Relaxed structures from a DFT study of these cases:
- an O vacancy with 2 N in place of 2 O beside it near the interface of amorphous Al2O3 on amorphous InGaZnO4
- an O vacancy near the interface of amorphous Al2O3 on amorphous InGaZnO4

They can include metastable forms and reference structures, such as a clean host or a free molecule. Learned potentials proposed many of the starting structures, and made any amorphous part.

A periodic cell (Al52Ga20In20N2O155Zn20, charge +2), relaxed in r2SCAN:
269
Lattice="11 0 0 0 11 0 0 0 25.6374" pbc="T T T"
O 0.24 9.924 0.249
Ga 8.289 3.721 0.312
O 7.561 9.499 0.261
O 5.549 7.185 0.389
In 2.548 3.949 0.504
Zn 6.899 0.256 0.712
Zn 3.532 0.538 0.657
Ga 5.662 5.341 1.028
O 8.894 5.334 1.046
In 3.513 7.525 1.1
O 1.351 7.73 1.127
In 9.396 9.093 1.081
O 5.913 3.288 1.18
In 10.903 6.146 1.172
O 3.812 5.394 1.315
O 3.101 2.208 1.635
O 9.097 2.66 1.618
O 3.307 9.834 1.612
O 0.413 0.962 1.749
Zn 10.996 2.886 1.67
Zn 1.431 9.667 1.85
O 0.898 4.492 2.188
O 5.787 0.31 2.37
O 9.615 7.531 2.542
O 8.758 10.62 2.461
Ga 5.771 2.148 2.557
O 6.36 5.661 2.803
Zn 8.396 5.82 2.918
Ga 10.336 0.318 3.076
O 4.299 7.729 3.074
Ga 2.839 2.04 3.434
Zn 8.832 2.908 3.509
O 0.351 9.732 3.497
In 4.234 9.911 3.506
O 1.024 6.739 3.71
O 7.135 2.116 3.808
O 4.582 2.729 3.869
Zn 4.982 4.74 3.929
Ga 1.318 4.9 3.973
Ga 10.693 7.984 3.996
In 7.346 10.938 4.125
O 2.88 0.395 4.21
O 9.316 4.596 4.234
Zn 2.85 7.145 4.241
O 1.626 3.033 4.342
In 6.005 7.367 4.33
O 10.082 1.489 4.466
O 3.197 5.225 4.54
O 5.976 9.433 4.503
O 7.904 6.951 5.013
Zn 1.548 10.196 5.033
O 2.917 8.847 5.118
Ga 5.756 2.466 5.46
O 6.18 4.283 5.479
O 8.729 10.047 5.462
Zn 0.126 2.954 5.634
O 10.648 8.147 5.803
O 0.845 4.914 5.906
In 8.245 5.042 5.944
O 6.657 0.956 5.954
O 5.055 6.854 6.167
In 2.812 4.063 6.342
In 9.734 0.546 6.43
O 4.177 2.34 6.538
In 8.642 8.253 6.612
O 0.765 10.75 6.725
Zn 0.284 6.539 6.757
In 3.794 8.278 6.933
Zn 2.773 0.949 6.984
O 9.756 2.608 7.016
O 1.52 2.503 7.119
O 4.144 10.425 7.244
Zn 5.629 5.422 7.417
O 9.381 6.33 7.38
In 6.347 10.846 7.646
O 1.726 7.68 7.655
O 7.411 4.461 7.785
O 7.043 8.857 7.864
Ga 0.774 9.272 7.867
O 3.997 4.501 7.994
O 8.442 0.433 8.13
In 8.095 2.578 8.446
Ga 4.419 2.729 8.497
O 6.086 1.874 8.611
In 0.31 3.06 8.73
O 10.116 9.079 8.705
Zn 8.519 5.576 9.02
O 4.155 8.368 9.024
O 3.291 1.231 9.103
Ga 3.817 10.294 9.109
O 5.951 6.091 9.339
O 1.923 9.853 9.273
O 9.497 3.863 9.519
Zn 2.34 7.732 9.737
In 6.241 8.137 9.663
O 10.834 1.308 9.849
O 5.593 10.423 9.852
O 1.789 3.877 9.951
In 9.32 10.892 9.95
Zn 1.562 0.531 10.112
Ga 10.046 7.94 10.245
O 8.378 7.091 10.277
O 4.636 3.346 10.375
O 0.587 6.996 10.447
Ga 4.844 5.206 10.526
Zn 6.093 1.439 10.554
O 8.059 1.525 10.606
O 3.313 6.342 10.816
Ga 2.923 2.909 11.111
In 9.437 2.847 11.443
O 9.825 9.453 11.384
In 1.399 5.354 11.544
O 2.171 1.343 11.722
O 3.193 9.198 11.713
Zn 4.771 10.261 11.822
Zn 7.622 6.28 12.012
O 5.789 8.535 12.008
O 0.166 3.631 12.123
O 5.612 5.888 12.135
Ga 4.277 7.322 12.147
O 5.173 1.064 12.194
O 8.363 4.478 12.262
O 2.976 4.132 12.479
O 10.047 1.25 13.024
Ga 0.959 1.292 13.101
O 8.303 7.866 13.196
Ga 9.821 8.993 13.206
Ga 2.281 9.13 13.323
O 0.55 8.293 13.438
O 0.717 5.596 13.615
O 3.171 7.353 13.563
Ga 6.693 8.603 13.709
Ga 5.985 1.355 13.768
Al 0.182 3.967 13.849
Zn 4.066 4.121 13.944
Al 8.079 4.144 13.939
O 1.515 10.77 13.962
O 6.594 10.412 14.137
N 6.779 2.949 14.276
O 1.148 2.602 14.363
Al 0.734 6.984 14.632
O 7.592 5.684 14.665
O 9.637 3.796 14.753
O 9.522 9.879 14.796
In 9.474 0.965 15.026
N 5.672 3.707 15.005
O 5.747 7.596 15.057
O 3.188 9.275 15.097
Al 5.877 5.65 15.313
Al 3.65 7.531 15.345
O 5.115 1.075 15.45
O 4.106 5.732 15.405
O 10.27 7.216 15.59
Al 2.021 10.455 15.697
Al 8.685 6.49 15.822
O 1.986 6.831 15.824
O 3.135 3.448 15.905
Al 6.31 10.836 15.853
Al 1.485 2.597 16.13
Al 2.543 5.149 16.212
O 7.879 0.49 16.334
Al 4.695 2.591 16.3
O 0.798 4.353 16.275
Al 9.897 8.885 16.277
O 2.221 1.043 16.373
O 8.158 8.082 16.423
O 0.57 9.629 16.409
O 10.578 1.994 16.517
Al 10.103 3.802 16.609
O 5.663 9.569 16.809
O 8.886 5.109 16.943
O 6.426 5.986 17.043
Al 6.434 7.922 16.954
O 4.068 7.685 17.344
O 7.042 2.855 17.461
Al 7.312 4.528 17.63
O 2.793 10.196 17.7
Al 7.706 1.299 17.907
O 4.293 2.022 17.948
Al 4.276 9.355 17.866
O 2.738 5.286 17.982
O 1.51 2.66 18.144
Al 1.089 9.58 18.117
Al 2.646 1.097 18.19
O 9.959 3.452 18.43
O 10.208 9.046 18.442
Al 2.951 6.942 18.519
O 6.372 0.389 18.628
Al 10.799 1.853 18.63
O 1.476 7.921 18.627
O 9.228 0.86 18.742
Al 1.422 4.367 18.724
O 6.723 8.239 18.726
O 0.826 0.241 18.801
O 0.174 5.619 18.87
O 7.553 4.874 19.345
Al 9.521 4.97 19.334
Al 10.815 7.364 19.265
O 9.09 6.796 19.395
Al 5.109 1.471 19.486
Al 7.365 6.794 19.491
O 4.571 9.41 19.615
Al 9.47 10.293 19.559
Al 6.336 9.855 19.802
O 3.357 0.872 19.913
O 3.577 6.731 20.171
O 0.392 1.972 20.436
O 6.033 2.794 20.439
O 1.947 4.261 20.446
O 7.996 10.044 20.411
O 6.041 6.314 20.53
Al 0.916 0.236 20.684
O 1.97 9.767 20.766
O 5.653 0.353 20.932
Al 6.167 4.555 20.857
O 9.833 4.664 21.03
O 0.177 7.42 20.999
Al 3.706 10.355 20.962
O 10.389 10.388 21.034
Al 2.992 5.459 21.235
Al 4.96 7.54 21.238
Al 1.263 2.999 21.516
O 6.258 8.763 21.489
O 4.417 4.5 21.735
Al 6.644 1.66 21.779
Al 1.659 8.214 21.782
Al 0.105 5.786 21.922
O 3.582 8.517 22.023
Al 7.642 9.656 22.109
O 8.272 2.369 22.239
O 7.193 4.83 22.348
O 1.879 6.338 22.277
O 0.96 0.479 22.494
O 2.648 2.425 22.512
Al 8.875 4.198 22.466
O 0.507 4.028 22.703
Al 10.588 10.253 22.845
O 3.856 10.982 22.754
Al 4.126 3.244 22.934
O 7.131 0.157 23.034
O 9.076 9.08 22.976
O 5.579 2.24 23.133
O 9.767 5.965 23.114
O 5.064 6.763 23.07
Al 2.424 0.823 23.298
O 0.756 8.889 23.272
Al 6.491 5.852 23.634
Al 5.386 0.039 23.687
Al 4.115 8.164 23.663
Al 8.635 1.645 23.838
Al 9.243 7.479 23.782
O 9.989 0.531 24.177
O 9.317 3.541 24.214
O 7.523 7.22 24.158
O 5.381 9.297 24.233
Al 0.091 3.929 24.377
O 4.05 3.471 24.679
O 2.811 8.101 24.782
O 2.114 0.504 24.958
Al 5.714 2.706 25.049
O 6.537 4.671 25
Al 1.008 8.42 25.018
O 7.493 2.011 25.177
O 0.971 5.165 25.24
O 10.232 7.681 25.239
Al 6.538 8.32 25.16
O 5.208 0.87 25.276
O 0.601 2.576 25.37
Al 0.418 0.746 25.51

A periodic cell (Al52Ga20In20N2O155Zn20, charge -2), relaxed in r2SCAN:
269
Lattice="11 0 0 0 11 0 0 0 25.6374" pbc="T T T"
O 7.592 9.488 0.241
O 0.294 9.923 0.243
Ga 8.295 3.747 0.306
In 2.574 3.95 0.483
Zn 6.882 0.248 0.611
Zn 3.613 0.526 0.694
O 5.731 7.181 0.655
Ga 5.702 5.296 1.091
O 8.971 5.325 1.078
In 3.595 7.514 1.075
O 1.398 7.709 1.113
In 9.429 9.094 1.093
O 5.876 3.235 1.174
In 10.954 6.138 1.154
O 3.844 5.393 1.298
O 3.368 9.754 1.546
O 3.093 2.212 1.611
O 9.073 2.659 1.6
Zn 10.973 2.882 1.645
O 0.418 0.968 1.748
Zn 1.5 9.632 1.834
O 5.65 0.307 2.159
O 0.927 4.458 2.166
O 9.689 7.506 2.539
Ga 5.824 2.079 2.555
O 8.873 10.524 2.584
O 6.418 5.543 2.875
Zn 8.469 5.77 2.957
Ga 10.447 0.289 3.147
O 4.377 7.693 3.082
Ga 2.886 2.004 3.408
In 4.389 9.879 3.412
Zn 8.856 2.812 3.523
O 0.47 9.695 3.501
O 1.146 6.702 3.672
O 7.188 1.937 3.782
O 4.635 2.651 3.88
Ga 1.373 4.848 3.947
Zn 5.049 4.667 4.028
Ga 10.808 7.935 3.962
O 2.959 0.31 4.053
O 9.314 4.507 4.25
O 1.668 2.966 4.34
Zn 2.962 7.095 4.283
In 6.108 7.331 4.307
O 6.183 9.405 4.332
In 7.6 10.905 4.346
O 10.1 1.459 4.502
O 3.238 5.153 4.543
O 7.98 6.889 5.049
Zn 1.71 10.146 5.004
O 3.08 8.814 5.123
Ga 5.696 2.344 5.528
O 6.227 4.126 5.527
Zn 0.079 2.862 5.625
O 0.823 4.844 5.827
O 10.716 8.049 5.751
O 8.92 10.119 5.758
O 6.61 0.858 6.011
In 8.283 4.956 5.989
O 5.106 6.772 6.11
In 2.757 3.962 6.322
O 4.092 2.244 6.542
Zn 0.326 6.46 6.727
In 8.759 8.207 6.696
O 0.981 10.669 6.72
In 9.931 0.483 6.957
In 3.959 8.259 6.952
Zn 2.72 0.856 7.11
O 1.435 2.485 7.148
O 9.66 2.616 7.061
Zn 5.63 5.382 7.446
O 9.459 6.211 7.392
O 4.183 10.349 7.35
O 1.833 7.567 7.573
O 7.399 4.469 7.832
O 6.996 8.745 7.771
Ga 0.894 9.167 7.834
In 6.384 10.795 7.765
O 3.96 4.459 7.939
O 8.385 0.379 8.405
O 10.17 8.891 8.43
Ga 4.348 2.691 8.523
O 6.005 1.868 8.627
In 8.009 2.572 8.557
In 0.2 3.073 8.782
O 3.283 1.135 9.086
Zn 8.561 5.518 9.062
O 4.191 8.272 9.062
O 10.896 0.983 9.152
O 1.943 9.698 9.333
Ga 3.861 10.166 9.264
O 5.878 6.066 9.353
Zn 2.269 7.533 9.576
O 9.424 3.822 9.668
In 6.29 8.127 9.664
O 5.671 10.365 9.856
Zn 1.563 0.504 9.973
O 1.648 3.879 9.997
Ga 9.992 7.94 10.051
O 8.307 7.124 10.166
O 4.479 3.386 10.341
In 9.362 0.229 10.385
O 0.473 6.922 10.354
Ga 4.684 5.234 10.463
Zn 5.988 1.318 10.587
O 7.899 1.735 10.61
O 3.183 6.373 10.801
Ga 2.84 2.965 11.183
O 9.787 9.378 11.228
O 2.058 1.368 11.578
In 1.195 5.324 11.604
In 9.012 3.014 11.833
O 3.423 9.357 11.802
Zn 7.432 6.489 11.966
Ga 4.223 7.429 12.043
O 5.921 8.344 11.97
O 5.367 5.816 12.14
O 10.103 1.012 12.272
O 5.141 1.252 12.257
O 10.882 3.727 12.286
O 8.158 4.841 12.44
Zn 4.96 10.379 12.44
O 2.817 4.189 12.518
Ga 0.825 1.253 12.927
Ga 9.803 9.012 13.046
O 8.308 7.882 13.219
Ga 2.269 9.129 13.271
O 0.504 8.3 13.444
Zn 4.477 4.475 13.495
O 3.172 7.416 13.507
Ga 5.801 2.398 13.625
N 7.742 2.446 13.712
O 0.693 5.637 13.663
Ga 6.675 8.463 13.814
O 1.465 10.762 13.816
O 6.207 10.207 14.038
Al 0.118 4.036 14.061
Al 7.979 4.273 14.092
O 0.853 2.434 14.3
O 9.524 10.107 14.5
Al 0.62 7.002 14.686
In 9.075 1.204 14.812
O 9.538 4.03 14.899
O 7.39 5.684 15.003
O 3.057 9.279 15.098
O 5.675 7.695 15.242
O 5.263 1.529 15.31
O 4.105 5.724 15.263
Al 3.621 7.541 15.298
Al 6.089 0.024 15.601
O 10.136 7.268 15.608
Al 1.852 10.469 15.558
O 3.033 3.381 15.801
O 1.959 6.813 15.789
Al 5.775 5.728 15.931
Al 9.799 9.05 15.921
Al 1.384 2.515 16.052
O 0.708 4.273 16.075
Al 2.489 5.059 16.059
Al 8.525 6.566 16.137
O 7.734 0.302 16.236
O 2.177 0.975 16.299
O 8.16 8.409 16.27
Al 4.588 2.791 16.432
O 0.418 9.691 16.359
O 10.519 1.918 16.479
Al 9.852 3.639 16.682
N 5.719 4.141 16.803
O 5.472 9.856 16.788
Al 6.51 8.371 16.906
O 8.897 5.165 17.216
O 8.17 2.774 17.251
O 6.769 6.588 17.313
O 3.966 7.697 17.291
Al 7.265 4.209 17.644
Al 7.883 1.142 17.779
O 2.524 5.225 17.846
Al 4.162 9.352 17.841
O 2.694 10.18 17.763
O 4.243 1.86 17.91
Al 2.594 1.048 18.136
O 1.53 2.59 18.06
Al 0.953 9.607 18.075
Al 2.72 6.899 18.296
O 10.337 3.556 18.51
O 1.363 7.969 18.549
Al 10.866 1.816 18.616
Al 1.155 4.326 18.621
O 10.202 9.126 18.634
O 6.478 0.585 18.687
O 6.764 8.613 18.704
O 0.837 0.233 18.837
O 9.309 0.824 18.764
O 0.117 5.778 18.898
Al 7.213 6.873 19.096
Al 9.44 5.086 19.198
O 7.488 4.761 19.334
O 8.942 6.881 19.33
Al 10.701 7.47 19.279
Al 5.078 1.552 19.461
O 4.549 9.385 19.639
Al 9.478 10.335 19.686
Al 6.375 10.036 19.797
O 3.279 0.93 19.932
O 3.445 6.783 19.925
O 1.881 4.266 20.335
O 5.956 6.445 20.294
O 5.97 2.84 20.437
O 0.429 1.948 20.454
O 7.984 10.227 20.537
Al 0.976 0.238 20.717
Al 6.171 4.672 20.731
Al 4.838 7.803 20.718
O 5.539 0.397 20.893
O 9.77 4.743 20.938
O 2.048 9.773 20.86
Al 3.731 10.502 20.942
Al 2.949 5.508 21.028
O 0.103 7.5 21.015
O 10.437 10.423 21.117
Al 1.308 3.021 21.465
O 6.193 8.808 21.478
O 4.384 4.625 21.612
Al 6.587 1.702 21.794
Al 0.058 5.8 21.804
Al 1.663 8.19 21.771
O 3.616 8.254 22.006
O 1.83 6.296 22.148
Al 7.593 9.636 22.144
O 8.263 2.362 22.233
O 7.191 4.892 22.276
Al 8.868 4.212 22.372
O 1.017 0.502 22.548
O 2.705 2.493 22.505
O 0.442 3.991 22.631
O 3.854 10.937 22.757
Al 4.153 3.424 22.897
Al 10.62 10.271 22.885
O 6.991 0.129 23.008
O 9.06 9.096 23.002
O 5.625 2.463 23.104
O 9.799 5.958 23.098
Al 2.484 0.891 23.322
O 0.768 8.876 23.283
O 5.036 6.45 23.611
Al 4.156 7.918 23.628
Al 6.589 5.77 23.701
Al 5.347 10.831 23.705
Al 9.289 7.481 23.767
Al 8.7 1.73 23.853
O 10.001 0.546 24.192
O 9.312 3.55 24.191
O 7.59 7.174 24.194
Al 0.096 3.942 24.322
O 5.374 9.135 24.258
O 4.068 3.518 24.67
O 2.837 8.047 24.755
O 2.173 0.558 24.985
Al 5.72 2.682 24.996
Al 1.055 8.402 25.013
O 6.698 4.606 25.078
O 5.184 0.85 25.151
O 7.502 1.961 25.163
O 0.997 5.155 25.203
O 10.266 7.682 25.239
Al 6.575 8.229 25.208
O 0.58 2.586 25.343
Al 0.464 0.754 25.515

A periodic cell (Al52Ga20In20N2O155Zn20, charge +2), relaxed in r2SCAN:
269
Lattice="11 0 0 0 11 0 0 0 25.6374" pbc="T T T"
O 7.552 9.466 0.23
O 0.257 9.9 0.227
Ga 8.28 3.752 0.311
In 2.562 3.946 0.495
O 5.67 7.179 0.64
Zn 6.925 0.24 0.689
Zn 3.533 0.541 0.686
Ga 5.678 5.299 1.067
O 8.947 5.338 1.075
In 10.933 6.128 1.136
In 3.559 7.512 1.095
O 1.373 7.707 1.135
In 9.393 9.081 1.051
O 5.845 3.233 1.176
O 3.825 5.38 1.334
O 9.08 2.677 1.614
Zn 10.989 2.898 1.629
O 3.316 9.831 1.634
O 0.39 0.967 1.73
O 3.084 2.199 1.664
Zn 1.438 9.635 1.829
O 0.927 4.49 2.172
O 5.817 0.297 2.379
O 9.643 7.541 2.535
O 8.774 10.599 2.472
Ga 5.78 2.132 2.578
O 6.393 5.582 2.858
Zn 8.439 5.822 2.925
Ga 10.347 0.316 3.079
O 4.291 7.721 3.107
Ga 2.851 2.042 3.463
Zn 8.851 2.903 3.509
O 0.391 9.746 3.498
In 4.246 9.909 3.521
O 7.145 2.126 3.836
O 1.056 6.73 3.752
O 4.601 2.717 3.912
Zn 4.993 4.723 3.96
Ga 1.35 4.892 3.973
Ga 10.727 7.994 3.969
In 7.355 10.941 4.133
O 9.362 4.583 4.25
O 2.921 0.414 4.282
O 1.619 3.037 4.342
Zn 2.871 7.149 4.297
In 6.028 7.354 4.296
O 10.097 1.486 4.486
O 5.992 9.426 4.522
O 3.222 5.216 4.593
O 7.925 6.951 5.004
Zn 1.558 10.201 5.05
O 2.945 8.867 5.154
Ga 5.787 2.481 5.494
O 6.196 4.302 5.54
O 8.737 10.086 5.491
Zn 0.165 2.961 5.653
O 10.665 8.182 5.775
O 0.889 4.929 5.948
In 8.289 5.05 5.941
O 6.689 0.979 5.995
O 5.083 6.863 6.163
In 2.852 4.122 6.425
In 9.747 0.569 6.466
O 4.225 2.421 6.617
In 8.661 8.273 6.582
Zn 0.322 6.589 6.709
O 0.799 10.793 6.75
In 3.911 8.355 6.934
Zn 2.849 0.97 6.987
O 9.805 2.636 7.066
O 1.584 2.535 7.15
O 4.216 10.46 7.308
Zn 5.696 5.426 7.381
O 9.425 6.364 7.359
O 1.758 7.739 7.633
In 6.405 10.894 7.704
O 7.485 4.472 7.801
O 7.074 8.889 7.846
Ga 0.821 9.342 7.907
O 4.053 4.557 8.138
O 8.491 0.475 8.206
In 8.138 2.615 8.53
Ga 4.434 2.727 8.591
O 6.12 1.935 8.697
In 0.317 3.064 8.724
O 10.154 9.133 8.709
Zn 8.599 5.602 8.986
O 4.224 8.395 9.05
O 3.339 1.212 9.105
Ga 3.907 10.3 9.209
O 5.995 6.141 9.312
O 1.986 9.84 9.348
O 9.56 3.923 9.618
Zn 2.313 7.713 9.584
In 6.321 8.199 9.665
O 10.943 1.318 9.841
O 5.683 10.476 9.916
O 1.736 3.879 10.02
Zn 1.68 0.597 10.091
In 9.393 10.987 10.053
O 8.377 7.106 10.227
Ga 10.023 7.981 10.205
Ga 4.697 5.263 10.257
O 0.556 7.025 10.431
O 4.54 3.402 10.459
Zn 6.181 1.366 10.601
O 8.134 1.644 10.632
O 3.239 6.412 10.711
Ga 2.882 3.031 11.274
O 9.853 9.445 11.39
In 1.322 5.391 11.465
In 9.447 2.992 11.582
O 2.246 1.388 11.754
Zn 7.452 6.231 11.822
O 5.923 8.401 11.889
O 3.399 9.319 11.892
O 5.443 5.814 12.032
Ga 4.261 7.473 11.961
O 5.382 1.301 12.334
O 0.145 3.874 12.376
O 8.231 4.541 12.412
Zn 5.011 10.348 12.361
O 2.812 4.299 12.626
O 10.055 1.204 12.803
Ga 0.94 1.152 13.007
O 8.337 7.735 13.113
Ga 9.815 8.89 13.171
Ga 2.222 8.94 13.32
Zn 4.397 4.888 13.515
O 3.257 7.236 13.452
O 0.479 8.029 13.495
Ga 6.745 8.395 13.695
Ga 5.709 2.274 13.784
O 1.424 10.602 13.853
O 6.286 10.144 13.959
Al 8.7 4.85 14.059
O 10.4 5.543 14.126
Al 0.127 3.869 14.192
O 1.002 2.34 14.359
N 6.083 3.917 14.551
O 9.568 9.891 14.683
O 9.395 3.33 14.813
Al 0.323 6.846 14.846
In 9.51 0.996 14.874
O 7.759 5.905 15.05
O 5.758 7.589 15.113
O 3.046 9.133 15.074
O 5.202 1.323 15.299
Al 3.572 7.431 15.285
O 4.16 5.709 15.391
O 1.889 6.565 15.524
Al 5.979 5.745 15.573
Al 1.957 10.407 15.599
Al 6.174 10.87 15.558
O 3.079 3.343 15.781
O 0.673 4.141 15.997
O 7.796 0.384 16.092
Al 1.471 2.424 16.107
N 5.93 3.907 16.121
Al 2.523 4.985 16.068
O 10.248 7.332 16.126
O 2.379 0.937 16.284
Al 9.844 9.07 16.318
Al 4.562 2.637 16.374
O 8.14 8.421 16.435
O 0.514 9.76 16.413
Al 8.626 6.635 16.486
O 10.64 1.745 16.563
Al 9.825 3.396 16.707
O 5.491 9.731 16.712
Al 6.462 8.224 16.866
O 8.955 4.968 17.11
O 6.71 6.372 17.231
O 3.911 7.629 17.246
O 8.16 2.669 17.322
Al 7.301 4.171 17.415
O 2.788 10.138 17.747
Al 7.88 1.025 17.767
O 2.506 5.171 17.826
Al 4.227 9.255 17.863
O 4.353 1.958 17.955
O 1.599 2.528 18.047
Al 1.071 9.571 18.093
Al 2.689 1.005 18.172
Al 2.748 6.826 18.344
O 10.368 3.431 18.496
O 1.373 7.894 18.495
O 10.177 9.075 18.456
O 6.469 0.417 18.622
Al 10.904 1.698 18.634
O 9.327 0.697 18.719
Al 1.173 4.236 18.659
O 6.599 8.402 18.675
O 0.903 0.167 18.851
O 0.112 5.674 18.855
O 8.897 6.775 18.944
O 7.347 4.694 19.149
Al 9.435 4.963 19.099
Al 7.115 6.676 19.055
Al 10.694 7.379 19.137
Al 5.151 1.456 19.492
O 4.524 9.292 19.659
Al 9.474 10.214 19.652
Al 6.354 9.878 19.808
O 3.378 0.858 19.893
O 3.455 6.681 19.945
O 1.867 4.188 20.347
O 5.941 6.33 20.339
O 0.431 1.875 20.438
O 6.012 2.748 20.46
O 7.986 10.028 20.48
Al 0.951 0.164 20.734
Al 6.125 4.565 20.772
Al 4.831 7.706 20.769
O 2.042 9.723 20.828
O 5.596 0.297 20.881
O 9.648 4.758 20.859
O 0.026 7.473 20.892
Al 3.743 10.424 20.957
Al 2.918 5.433 21.068
O 10.426 10.33 21.081
Al 1.253 2.963 21.487
O 6.178 8.72 21.474
O 4.351 4.523 21.625
Al 10.965 5.799 21.725
Al 1.609 8.148 21.742
Al 6.603 1.62 21.841
O 3.571 8.204 22.003
O 1.735 6.259 22.09
Al 7.566 9.572 22.146
O 8.268 2.316 22.257
O 7.165 4.815 22.28
Al 8.868 4.176 22.371
O 0.984 0.434 22.537
O 2.638 2.455 22.533
O 0.29 3.935 22.577
O 3.85 10.919 22.754
Al 4.122 3.337 22.925
Al 10.578 10.216 22.881
O 6.976 0.069 23.006
O 9.743 5.939 23.041
O 9.04 9.06 23.003
O 5.587 2.357 23.129
Al 2.449 0.833 23.317
O 0.731 8.814 23.253
O 5.003 6.421 23.559
Al 4.124 7.895 23.634
Al 6.558 5.738 23.685
Al 5.334 10.822 23.75
Al 9.254 7.442 23.768
Al 8.704 1.724 23.889
O 9.988 0.521 24.19
O 9.288 3.543 24.22
O 7.553 7.147 24.186
O 5.342 9.11 24.243
Al 0.078 3.923 24.308
O 4.049 3.463 24.691
O 2.813 8.04 24.772
O 2.134 0.515 24.976
Al 5.706 2.638 25.026
Al 1.028 8.376 25.003
O 6.67 4.595 25.082
O 5.184 0.797 25.244
O 7.49 1.939 25.189
O 0.986 5.139 25.178
O 10.251 7.644 25.225
Al 6.54 8.211 25.197
O 0.577 2.571 25.328
Al 0.425 0.737 25.501
